Relaxed structures from a DFT study of Bi on As's site at the intrinsic stacking fault on (111) in GaAs (F-43m)

They can include metastable forms, forms that only their symmetry keeps from distorting, and reference structures, such as a clean host or a free molecule. Many lattices were held, and may come from another functional. Learned potentials proposed many of the starting structures, and made any amorphous part.

A periodic cell with the fault and a point defect at one site (95 As, 1 Bi and 96 Ga atoms), relaxed in r2SCAN:
192
Lattice="12.0318 -6.9465 0 0 13.8931 0 0 0 26.2312" pbc="T T T"
As 6.009 -3.469 2.428
As 10.026 -3.474 2.432
As 0.001 0 2.436
As 4.012 0.001 2.432
As 8.022 0 2.438
As 2.007 3.473 2.432
As 6.024 3.478 2.428
As 10.028 3.472 2.432
As 0.001 6.937 2.428
As 4.011 6.946 2.439
As 8.022 6.947 2.432
As 2.006 10.419 2.432
Ga 8.014 -4.626 3.236
Ga 2.008 -1.159 3.249
Ga 0.001 2.317 3.249
Ga 4.02 2.32 3.236
Ga 10.026 5.788 3.249
Ga 0.001 9.252 3.236
Ga 6.015 -1.157 3.254
Ga 10.027 -1.16 3.253
Ga 8.024 2.317 3.253
Ga 2.007 5.786 3.253
Ga 6.019 5.79 3.253
Ga 4.01 9.263 3.254
As 8.005 -4.621 5.686
As 2.006 -1.158 5.702
As 6.013 -1.156 5.71
As 10.027 -1.162 5.71
As 0.001 2.316 5.702
As 4.028 2.325 5.685
As 8.025 2.317 5.71
As 2.007 5.785 5.71
As 6.02 5.791 5.71
As 10.027 5.789 5.702
As 0.001 9.243 5.685
As 4.008 9.263 5.71
Ga 10.007 -5.777 6.49
Ga 4.009 -2.314 6.529
Ga 8.018 -2.314 6.525
Ga 2.027 1.17 6.49
Ga 6.02 1.161 6.524
Ga 10.029 1.154 6.524
Ga 0.001 4.628 6.529
Ga 4.016 4.632 6.524
Ga 8.025 4.633 6.529
Ga 2.005 8.101 6.524
Ga 6.014 8.107 6.525
Ga 0.001 11.554 6.49
As 10 -5.774 8.933
As 2.032 1.173 8.933
As 0 11.547 8.933
As 4.008 -2.314 8.987
As 8.018 -2.317 8.98
As 6.017 1.161 8.98
As 10.029 1.155 8.979
As 0.001 4.628 8.987
As 4.015 4.63 8.98
As 8.024 4.633 8.987
As 2.003 8.101 8.98
As 6.015 8.108 8.98
Ga 0 0 9.612
Ga 6.013 -3.471 9.812
Ga 10.023 -3.473 9.806
Ga 4.013 0.004 9.806
Ga 8.022 0 9.8
Ga 2.011 3.473 9.806
Ga 6.02 3.475 9.812
Ga 10.03 3.469 9.806
Ga 0.001 6.943 9.812
Ga 4.011 6.946 9.8
Ga 8.02 6.951 9.806
Ga 2.003 10.416 9.806
As 6.007 -3.469 12.281
As 9.997 -3.432 12.278
Bi 0 -0.001 12.262
As 4.061 0.005 12.278
As 8.021 -0.001 12.267
As 10.005 3.426 12.278
As 2.035 3.515 12.278
As 6.024 3.477 12.281
As 0 6.937 12.281
As 4.011 6.946 12.267
As 7.97 6.951 12.278
As 2.026 10.373 12.278
Ga 4.004 -2.312 13.112
Ga 7.998 -2.293 13.105
Ga 10.017 1.125 13.105
Ga 6.047 1.165 13.105
Ga 0 4.624 13.112
Ga 8.027 4.634 13.112
Ga 4.033 4.654 13.105
Ga 2.014 8.072 13.105
Ga 5.983 8.111 13.106
Ga 9.879 -5.705 13.163
Ga 2.151 1.242 13.163
Ga -0.001 11.407 13.163
As 9.999 -5.773 15.613
As 4.005 -2.313 15.581
As 8.015 -2.312 15.575
As 2.034 1.174 15.612
As 6.023 1.16 15.574
As 10.025 1.15 15.574
As 0 4.625 15.58
As 4.017 4.635 15.574
As 8.027 4.634 15.58
As 2.006 8.097 15.574
As 6.009 8.107 15.575
As 0 11.545 15.613
Ga 6.013 -3.472 16.396
Ga 10.019 -3.459 16.415
Ga 0.001 0 16.366
Ga 4.027 0 16.415
Ga 8.021 -0.001 16.4
Ga 2.014 3.488 16.415
Ga 6.02 3.475 16.395
Ga 10.019 3.459 16.415
Ga 0 6.943 16.396
Ga 4.011 6.946 16.4
Ga 8.006 6.946 16.415
Ga 2.014 10.406 16.415
As 0 -0.001 18.83
As 6.016 -3.474 18.851
As 10.025 -3.466 18.864
As 4.018 -0.003 18.864
As 8.021 -0.001 18.854
As 2.007 3.48 18.864
As 6.016 3.473 18.851
As 10.021 3.467 18.864
As 0 6.946 18.851
As 4.01 6.946 18.854
As 8.014 6.943 18.864
As 2.011 10.414 18.864
Ga 8.019 -4.63 19.671
Ga 2.003 -1.157 19.663
Ga 6.021 -1.162 19.676
Ga 10.027 -1.152 19.676
Ga 0 2.313 19.663
Ga 4.013 2.316 19.671
Ga 8.016 2.312 19.675
Ga 2.005 5.795 19.676
Ga 6.011 5.785 19.676
Ga 10.029 5.79 19.663
Ga 0 9.259 19.671
Ga 4.016 9.259 19.676
As 8.021 -4.631 22.126
As 2.003 -1.157 22.119
As 6.018 -1.159 22.128
As 10.026 -1.156 22.128
As 0 2.312 22.118
As 4.011 2.315 22.126
As 8.02 2.314 22.128
As 2.006 5.79 22.128
As 6.014 5.787 22.128
As 10.029 5.79 22.118
As 0 9.261 22.126
As 4.013 9.26 22.128
Ga 10.028 -5.79 22.939
Ga 4.009 -2.315 22.936
Ga 8.022 -2.316 22.944
Ga 2.005 1.157 22.94
Ga 6.016 1.157 22.944
Ga 10.027 1.158 22.944
Ga 0 4.628 22.936
Ga 4.01 4.63 22.944
Ga 8.024 4.632 22.936
Ga 2.006 8.105 22.944
Ga 6.017 8.103 22.944
Ga 0.001 11.578 22.939
As 10.028 -5.79 25.394
As 4.008 -2.314 25.39
As 8.022 -2.316 25.397
As 2.005 1.157 25.394
As 6.017 1.157 25.397
As 10.027 1.157 25.397
As 0.001 4.627 25.389
As 4.011 4.631 25.397
As 8.025 4.632 25.389
As 2.006 8.103 25.397
As 6.016 8.104 25.397
As 0.001 11.578 25.394
Ga 6.013 -3.471 26.207
Ga 10.028 -3.474 26.21
Ga 0.001 0 26.213
Ga 4.011 -0.001 26.21
Ga 8.022 0 26.214
Ga 2.006 3.473 26.21
Ga 6.021 3.475 26.206
Ga 10.027 3.473 26.21
Ga 0.001 6.941 26.206
Ga 4.012 6.946 26.215
Ga 8.022 6.946 26.21
Ga 2.006 10.42 26.21

A periodic cell with the fault and a point defect at one site (95 As, 1 Bi and 96 Ga atoms), relaxed in r2SCAN:
192
Lattice="12.0318 -6.9465 0 0 13.8931 0 0 0 26.2312" pbc="T T T"
As 6.014 -3.473 2.435
As 10.028 -3.474 2.441
As 0.001 0 2.438
As 4.01 0 2.438
As 8.02 0.001 2.435
As 2.005 3.472 2.438
As 6.015 3.472 2.442
As 10.028 3.474 2.435
As 0 6.945 2.435
As 4.011 6.944 2.435
As 8.023 6.948 2.435
As 2.006 10.421 2.441
Ga 8.019 -4.63 3.251
Ga 2.005 -1.157 3.256
Ga 6.016 -1.158 3.253
Ga 10.025 -1.156 3.251
Ga 0.001 2.315 3.256
Ga 4.01 2.315 3.257
Ga 8.024 2.317 3.251
Ga 2.005 5.789 3.253
Ga 6.019 5.79 3.251
Ga 10.027 5.789 3.253
Ga 0 9.259 3.251
Ga 4.011 9.259 3.251
As 8.018 -4.629 5.704
As 2.006 -1.157 5.71
As 6.016 -1.158 5.708
As 10.023 -1.155 5.704
As 0.001 2.315 5.71
As 4.01 2.315 5.71
As 8.025 2.318 5.704
As 2.006 5.789 5.708
As 6.02 5.791 5.704
As 10.027 5.789 5.708
As 0.001 9.258 5.704
As 4.011 9.257 5.704
Ga 10.022 -5.785 6.517
Ga 8.022 -2.315 6.526
Ga 12.027 -2.313 6.517
Ga 2.006 1.158 6.531
Ga 6.021 1.161 6.517
Ga 10.027 1.158 6.526
Ga 4.016 4.634 6.518
Ga 8.022 4.631 6.526
Ga 2.006 8.104 6.526
Ga 6.017 8.104 6.526
Ga 0.001 11.572 6.518
Ga 4.011 11.572 6.517
As 10.017 -5.784 8.968
As 8.023 -2.317 8.981
As 12.023 -2.309 8.968
As 2.006 1.158 8.983
As 6.026 1.162 8.968
As 10.027 1.158 8.98
As 4.019 4.638 8.968
As 8.02 4.63 8.981
As 2.006 8.106 8.981
As 6.016 8.104 8.98
As -0.001 11.566 8.968
As 4.012 11.566 8.968
Ga 6.019 -3.474 9.803
Ga 10.029 -3.474 9.806
Ga 4.029 -0.011 9.771
Ga 8.024 -0.002 9.803
Ga 2.005 3.494 9.771
Ga 6.014 3.472 9.805
Ga 10.025 3.473 9.803
Ga 0.001 6.949 9.803
Ga 4.011 6.949 9.803
Ga 8.02 6.945 9.803
Ga 12.014 6.936 9.77
Ga 2.006 10.422 9.807
As 4.035 -0.014 12.227
As 2.005 3.501 12.227
As 12.007 6.932 12.227
As 6.019 -3.474 12.271
As 10.029 -3.475 12.277
As 8.023 -0.002 12.271
As 6.013 3.471 12.276
As 10.024 3.472 12.271
As 0.001 6.949 12.271
As 4.01 6.949 12.271
As 8.019 6.944 12.271
As 2.006 10.423 12.277
Ga 2.005 1.157 12.92
Ga 4.015 -2.315 13.099
Ga 8.023 -2.317 13.102
Ga 6.017 1.153 13.099
Ga 10.027 1.157 13.098
Ga 0.003 4.634 13.099
Ga 4.007 4.634 13.098
Ga 8.019 4.629 13.102
Ga 12.027 4.632 13.099
Ga 2.005 8.106 13.102
Ga 6.016 8.104 13.098
Ga 10.025 8.099 13.099
As 8.029 -2.319 15.57
As 12.012 -2.27 15.57
Bi 2.006 1.158 15.569
As 6.067 1.154 15.571
As 10.027 1.158 15.565
As 8.015 4.627 15.57
As 12.003 4.591 15.571
As 4.032 4.677 15.57
As 2.006 8.113 15.57
As 6.016 8.105 15.565
As 9.977 8.1 15.571
As 4.04 11.538 15.571
Ga 10.032 -3.475 16.394
Ga 8.052 -0.009 16.394
Ga 12.026 0.031 16.394
Ga 6.013 3.472 16.395
Ga 10.004 3.452 16.394
Ga 7.992 6.938 16.394
Ga 4.018 6.977 16.394
Ga 2.006 10.425 16.394
Ga 6.039 10.399 16.394
Ga 4.159 -0.084 16.454
Ga 2.007 3.644 16.454
Ga 11.885 6.862 16.455
As 10.024 -3.472 18.848
As 6.018 3.474 18.849
As 2.005 10.417 18.848
As 6.02 -3.474 18.851
As 4.039 -0.016 18.891
As 8.025 -0.004 18.851
As 2.006 3.506 18.891
As 10.021 3.473 18.851
As 8.018 6.942 18.851
As 12.004 6.931 18.892
As 0.002 6.951 18.851
As 4.009 6.951 18.851
Ga 12.027 -4.627 19.666
Ga 6.037 -1.169 19.702
Ga 10.031 -1.155 19.669
Ga 4.016 2.319 19.667
Ga 8.021 2.311 19.669
Ga 12.027 2.317 19.668
Ga 2.006 5.812 19.702
Ga 6.012 5.791 19.669
Ga 10.007 5.778 19.702
Ga 4.015 9.265 19.668
Ga 8.021 9.257 19.669
Ga 2.006 12.729 19.666
As 8.023 -4.633 22.124
As 2.005 -1.158 22.123
As 6.027 -1.164 22.149
As 10.028 -1.159 22.125
As 0 2.316 22.123
As 4.011 2.316 22.124
As 8.019 2.314 22.125
As 2.005 5.801 22.148
As 6.013 5.788 22.125
As 10.015 5.782 22.149
As -0.001 9.264 22.125
As 4.01 9.264 22.125
Ga 10.027 -5.789 22.945
Ga 4.011 -2.316 22.945
Ga 2.005 1.157 22.94
Ga 6.016 1.158 22.945
Ga 10.027 1.158 22.941
Ga 0 4.631 22.945
Ga 4.011 4.631 22.945
Ga 6.016 8.104 22.941
Ga 0 11.578 22.945
Ga 8.03 -2.321 22.953
Ga 8.011 4.625 22.954
Ga 2.005 8.115 22.953
As 10.027 -5.788 25.399
As 4.009 -2.315 25.399
As 8.025 -2.318 25.405
As 2.005 1.157 25.396
As 6.015 1.159 25.399
As 10.026 1.158 25.396
As 0 4.629 25.399
As 4.011 4.629 25.399
As 8.017 4.628 25.405
As 2.005 8.109 25.405
As 6.016 8.104 25.395
As 0.002 11.578 25.399
Ga 6.015 -3.474 26.213
Ga 10.029 -3.475 26.22
Ga 0 0 26.215
Ga 4.01 0 26.215
Ga 8.021 0 26.213
Ga 2.006 3.473 26.215
Ga 6.014 3.472 26.221
Ga 10.028 3.473 26.213
Ga 0 6.946 26.213
Ga 4.011 6.946 26.213
Ga 8.022 6.947 26.213
Ga 2.006 10.422 26.22

A periodic cell with the fault and a point defect at one site (95 As, 1 Bi and 96 Ga atoms), relaxed in r2SCAN:
192
Lattice="12.0318 -6.9465 0 0 13.8931 0 0 0 26.2312" pbc="T T T"
As 6.013 -3.473 2.434
As 10.011 -3.464 2.411
As 0.001 0 2.43
As 4.011 0 2.429
As 8.019 0.003 2.434
As 2.006 3.474 2.429
As 6.033 3.483 2.41
As 10.03 3.474 2.434
As -0.001 6.944 2.434
As 4.012 6.944 2.434
As 8.024 6.949 2.434
As 2.006 10.401 2.411
Ga 12.011 -4.618 3.219
Ga 4.033 2.328 3.218
Ga 8.024 2.319 3.25
Ga 6.02 5.789 3.25
Ga 2.006 12.711 3.219
Ga 8.02 -4.628 3.25
Ga 6.015 -1.157 3.252
Ga 10.024 -1.157 3.25
Ga 2.006 5.788 3.252
Ga 10.029 5.79 3.252
Ga 0.002 9.259 3.25
Ga 4.01 9.259 3.25
As 8.022 -4.63 5.707
As 12.005 -4.615 5.664
As 6.02 -1.16 5.71
As 10.027 -1.158 5.707
As 4.038 2.331 5.663
As 8.021 2.317 5.707
As 2.006 5.793 5.71
As 6.017 5.788 5.707
As 10.023 5.787 5.71
As 0.001 9.263 5.707
As 4.01 9.263 5.707
As 2.006 12.704 5.664
Ga 2.006 1.158 6.336
Ga 4.017 -2.315 6.528
Ga 8.026 -2.317 6.533
Ga 6.019 1.153 6.527
Ga 10.027 1.158 6.522
Ga 0.004 4.636 6.527
Ga 4.008 4.635 6.527
Ga 8.018 4.629 6.534
Ga 12.027 4.632 6.527
Ga 2.006 8.109 6.533
Ga 6.017 8.104 6.522
Ga 10.025 8.1 6.527
As 8.028 -2.319 8.99
As 12.008 -2.272 8.987
Bi 2.006 1.158 8.974
As 6.066 1.157 8.987
As 10.027 1.158 8.976
As 8.016 4.628 8.99
As 12.007 4.59 8.987
As 4.035 4.675 8.987
As 2.006 8.112 8.99
As 6.017 8.105 8.976
As 9.978 8.104 8.987
As 4.037 11.536 8.987
Ga 10.03 -3.475 9.822
Ga 8.053 -0.005 9.811
Ga 12.023 0.029 9.811
Ga 6.014 3.472 9.822
Ga 10.008 3.451 9.811
Ga 7.993 6.941 9.811
Ga 4.022 6.976 9.811
Ga 2.006 10.424 9.822
Ga 6.037 10.397 9.811
Ga 4.158 -0.084 9.868
Ga 2.006 3.643 9.868
Ga 11.887 6.863 9.869
As 6.02 -3.477 12.281
As 10.03 -3.476 12.289
As 4.039 -0.016 12.318
As 8.027 -0.002 12.281
As 2.005 3.506 12.318
As 6.011 3.471 12.289
As 10.022 3.47 12.281
As 8.016 6.944 12.281
As 12.004 6.93 12.319
As -0.001 6.952 12.281
As 4.012 6.953 12.281
As 2.005 10.424 12.289
Ga 8.022 -2.317 13.108
Ga 12.022 -2.303 13.128
Ga 2.005 1.158 13.078
Ga 6.031 1.158 13.128
Ga 10.026 1.158 13.111
Ga 4.018 4.644 13.128
Ga 8.018 4.629 13.108
Ga 12.024 4.617 13.129
Ga 2.005 8.106 13.108
Ga 6.016 8.104 13.111
Ga 10.01 8.105 13.129
Ga 4.017 11.563 13.128
As 10.02 -5.785 15.59
As 8.019 -2.314 15.576
As 12.025 -2.312 15.589
As 2.005 1.158 15.554
As 6.022 1.161 15.589
As 10.026 1.158 15.577
As 4.017 4.635 15.589
As 8.023 4.632 15.576
As 2.005 8.102 15.576
As 6.016 8.104 15.577
As 0 11.57 15.59
As 4.01 11.57 15.589
Ga 6.019 -3.476 16.4
Ga 10.021 -3.47 16.405
Ga 0.002 0.001 16.389
Ga 4.009 0.001 16.388
Ga 8.025 -0.001 16.401
Ga 2.005 3.471 16.388
Ga 6.021 3.477 16.404
Ga 10.024 3.471 16.401
Ga 8.018 6.946 16.401
Ga -0.001 6.95 16.401
Ga 4.012 6.95 16.401
Ga 2.005 10.413 16.405
As 0.002 0.001 18.844
As 4.008 0.001 18.843
As 2.005 3.471 18.843
As 6.016 -3.475 18.852
As 10.025 -3.473 18.856
As 8.022 -0.001 18.853
As 6.017 3.474 18.856
As 10.025 3.472 18.853
As -0.001 6.948 18.852
As 4.01 6.948 18.853
As 8.019 6.946 18.853
As 2.005 10.418 18.856
Ga 8.02 -4.632 19.67
Ga 2.005 -1.157 19.664
Ga 6.013 -1.157 19.661
Ga 10.027 -1.157 19.67
Ga 0.001 2.315 19.664
Ga 4.009 2.315 19.664
Ga 8.021 2.315 19.67
Ga 2.005 5.786 19.661
Ga 6.015 5.789 19.67
Ga 10.028 5.79 19.661
Ga -0.001 9.262 19.67
Ga 4.011 9.262 19.67
As 8.02 -4.631 22.123
As 2.005 -1.157 22.119
As 6.013 -1.156 22.115
As 10.026 -1.157 22.123
As 0.001 2.316 22.119
As 4.009 2.315 22.119
As 8.022 2.316 22.123
As 2.005 5.785 22.115
As 6.016 5.789 22.123
As 10.029 5.791 22.115
As 0 9.261 22.123
As 4.011 9.261 22.123
Ga 10.027 -5.789 22.935
Ga 4.011 -2.315 22.935
Ga 8.017 -2.313 22.932
Ga 2.005 1.158 22.938
Ga 6.016 1.158 22.935
Ga 10.027 1.158 22.941
Ga 0 4.631 22.935
Ga 4.011 4.631 22.935
Ga 8.026 4.634 22.932
Ga 2.005 8.099 22.932
Ga 6.016 8.104 22.941
Ga 0 11.579 22.935
As 10.027 -5.788 25.389
As 4.01 -2.316 25.389
As 8.013 -2.31 25.385
As 2.005 1.158 25.393
As 6.016 1.159 25.389
As 10.027 1.158 25.395
As -0.001 4.631 25.389
As 4.011 4.631 25.389
As 8.029 4.636 25.385
As 2.006 8.095 25.385
As 6.016 8.104 25.395
As 0.001 11.577 25.389
Ga 12.03 -6.947 26.207
Ga 6.014 -3.473 26.21
Ga 10.018 -3.468 26.192
Ga 4.012 -0.001 26.207
Ga 8.02 0.002 26.21
Ga 2.005 3.475 26.207
Ga 6.025 3.478 26.192
Ga 10.029 3.474 26.21
Ga 0 6.945 26.21
Ga 4.012 6.944 26.21
Ga 8.023 6.948 26.21
Ga 2.006 10.41 26.193

A periodic cell with the fault and a point defect at one site (95 As, 1 Bi and 96 Ga atoms), relaxed in r2SCAN:
192
Lattice="12.0318 -6.9465 0 0 13.8931 0 0 0 26.2312" pbc="T T T"
As 6.023 -3.476 2.439
As 10.005 -3.429 2.439
Bi 0 0.001 2.434
As 4.06 -0.002 2.44
As 8.022 0 2.431
As 10.001 3.432 2.439
As 2.029 3.517 2.439
As 6.011 3.471 2.439
As 4.011 6.947 2.431
As 7.973 6.945 2.439
As 0.001 6.953 2.439
As 2.032 10.379 2.44
Ga 8.024 -4.632 3.263
Ga 2.152 -1.241 3.319
Ga 6.047 -1.165 3.259
Ga 10.019 -1.128 3.258
Ga 4.01 2.315 3.263
Ga 8.001 2.294 3.259
Ga 0.001 2.485 3.319
Ga 9.881 5.705 3.318
Ga 2.015 5.819 3.259
Ga 5.987 5.782 3.258
Ga 4.033 9.241 3.258
Ga 0.001 9.264 3.263
As 8.019 -4.629 5.717
As 6.019 -1.16 5.717
As 10.028 -1.153 5.717
As 4.014 2.318 5.718
As 8.017 2.316 5.717
As 2.004 5.794 5.717
As 6.014 5.786 5.717
As 0 9.26 5.718
As 4.015 9.263 5.717
As 2.034 -1.172 5.758
As 0 2.349 5.758
As 9.999 5.774 5.758
Ga 10.022 -5.785 6.534
Ga 8.025 -2.311 6.536
Ga 2.011 1.162 6.534
Ga 6.018 1.155 6.536
Ga 10.023 1.16 6.536
Ga 4.008 4.636 6.536
Ga 2.01 8.107 6.536
Ga 6.015 8.101 6.536
Ga 0.001 11.573 6.534
Ga 4.031 -2.326 6.567
Ga 8.002 4.621 6.567
Ga 0.001 4.655 6.568
As 10.026 -5.787 8.989
As 4.021 -2.32 9.012
As 8.023 -2.314 8.99
As 2.006 1.16 8.989
As 6.014 1.158 8.991
As 10.026 1.161 8.991
As 0 4.645 9.013
As 4.009 4.632 8.991
As 8.01 4.627 9.013
As 2.005 8.108 8.99
As 6.017 8.105 8.99
As 0 11.579 8.989
Ga 6.025 -3.476 9.824
Ga 10.026 -3.471 9.816
Ga 0 0.002 9.811
Ga 4.011 0.002 9.816
Ga 8.021 0.002 9.813
Ga 2.006 3.476 9.816
Ga 6.007 3.47 9.824
Ga 10.026 3.475 9.816
Ga 4.011 6.949 9.813
Ga 8.021 6.948 9.816
Ga 0 6.958 9.824
Ga 2.006 10.421 9.816
As 6.018 -3.474 12.287
As 10.025 -3.473 12.281
As -0.001 0.002 12.278
As 4.009 0.003 12.281
As 8.02 0.002 12.279
As 2.005 3.474 12.281
As 6.012 3.473 12.287
As 10.027 3.474 12.281
As 4.01 6.948 12.279
As 8.021 6.949 12.281
As -0.001 6.952 12.287
As 2.003 10.421 12.281
Ga 10.026 -5.788 13.106
Ga 4.009 -2.314 13.101
Ga 8.022 -2.313 13.107
Ga 2.003 1.158 13.106
Ga 6.015 1.157 13.107
Ga 10.024 1.16 13.107
Ga -0.001 4.632 13.101
Ga 4.008 4.633 13.107
Ga 8.02 4.632 13.101
Ga 12.03 4.633 13.106
Ga 2.006 8.106 13.107
Ga 6.015 8.104 13.107
As 10.026 -5.788 15.571
As 4.008 -2.313 15.565
As 8.021 -2.313 15.572
As 2.004 1.159 15.571
As 6.016 1.159 15.572
As 10.025 1.159 15.572
As -0.001 4.631 15.566
As 4.01 4.633 15.572
As 8.022 4.633 15.566
As 2.005 8.105 15.572
As 6.014 8.105 15.572
As -0.001 11.58 15.571
Ga 6.012 -3.47 16.384
Ga 10.026 -3.471 16.387
Ga -0.001 0.002 16.392
Ga 4.01 0.001 16.387
Ga 8.021 0.002 16.392
Ga 2.004 3.475 16.387
Ga 6.018 3.477 16.385
Ga 10.025 3.475 16.387
Ga 0 6.945 16.385
Ga 4.01 6.948 16.392
Ga 8.02 6.947 16.387
Ga 2.005 10.422 16.387
As 6.009 -3.469 18.835
As 10.025 -3.472 18.84
As -0.001 0.001 18.845
As 4.01 0.001 18.84
As 8.02 0.001 18.845
As 2.005 3.474 18.84
As 6.022 3.478 18.836
As 10.026 3.473 18.84
As -0.001 6.94 18.836
As 4.01 6.947 18.845
As 8.02 6.948 18.84
As 2.004 10.42 18.84
Ga 8.013 -4.626 19.644
Ga 4.018 2.321 19.644
Ga 0 9.254 19.644
Ga 2.006 -1.158 19.658
Ga 6.014 -1.156 19.66
Ga 10.026 -1.158 19.66
Ga 0 2.318 19.658
Ga 8.022 2.317 19.66
Ga 2.005 5.788 19.66
Ga 6.016 5.791 19.66
Ga 10.024 5.789 19.658
Ga 4.009 9.263 19.66
As 8.005 -4.621 22.093
As 2.005 -1.158 22.112
As 6.014 -1.155 22.116
As 10.025 -1.16 22.116
As 0 2.316 22.112
As 4.027 2.325 22.093
As 8.024 2.316 22.116
As 2.007 5.787 22.116
As 6.018 5.791 22.116
As 10.027 5.789 22.112
As 0 9.244 22.094
As 4.008 9.262 22.116
Ga 10.005 -5.776 22.901
Ga 4.01 -2.315 22.933
Ga 8.019 -2.315 22.933
Ga 2.027 1.17 22.902
Ga 6.018 1.16 22.933
Ga 10.028 1.155 22.933
Ga 0 4.63 22.932
Ga 4.014 4.632 22.933
Ga 8.023 4.632 22.932
Ga 2.005 8.102 22.933
Ga 6.014 8.107 22.932
Ga 0 11.553 22.902
As 10.001 -5.774 25.346
As 2.032 1.173 25.347
As 0.001 11.547 25.347
As 4.015 -2.318 25.39
As 8.022 -2.316 25.389
As 6.016 1.158 25.39
As 10.028 1.158 25.39
As 0 4.635 25.39
As 4.011 4.63 25.389
As 8.019 4.629 25.39
As 2.005 8.105 25.39
As 6.017 8.105 25.389
Ga 0.001 0 26.024
Ga 6.02 -3.475 26.214
Ga 10.031 -3.469 26.209
Ga 4.013 -0.005 26.21
Ga 8.022 0 26.206
Ga 2.003 3.478 26.209
Ga 6.014 3.472 26.214
Ga 10.022 3.474 26.209
Ga 0.001 6.95 26.214
Ga 4.011 6.947 26.206
Ga 8.02 6.942 26.209
Ga 2.012 10.421 26.21
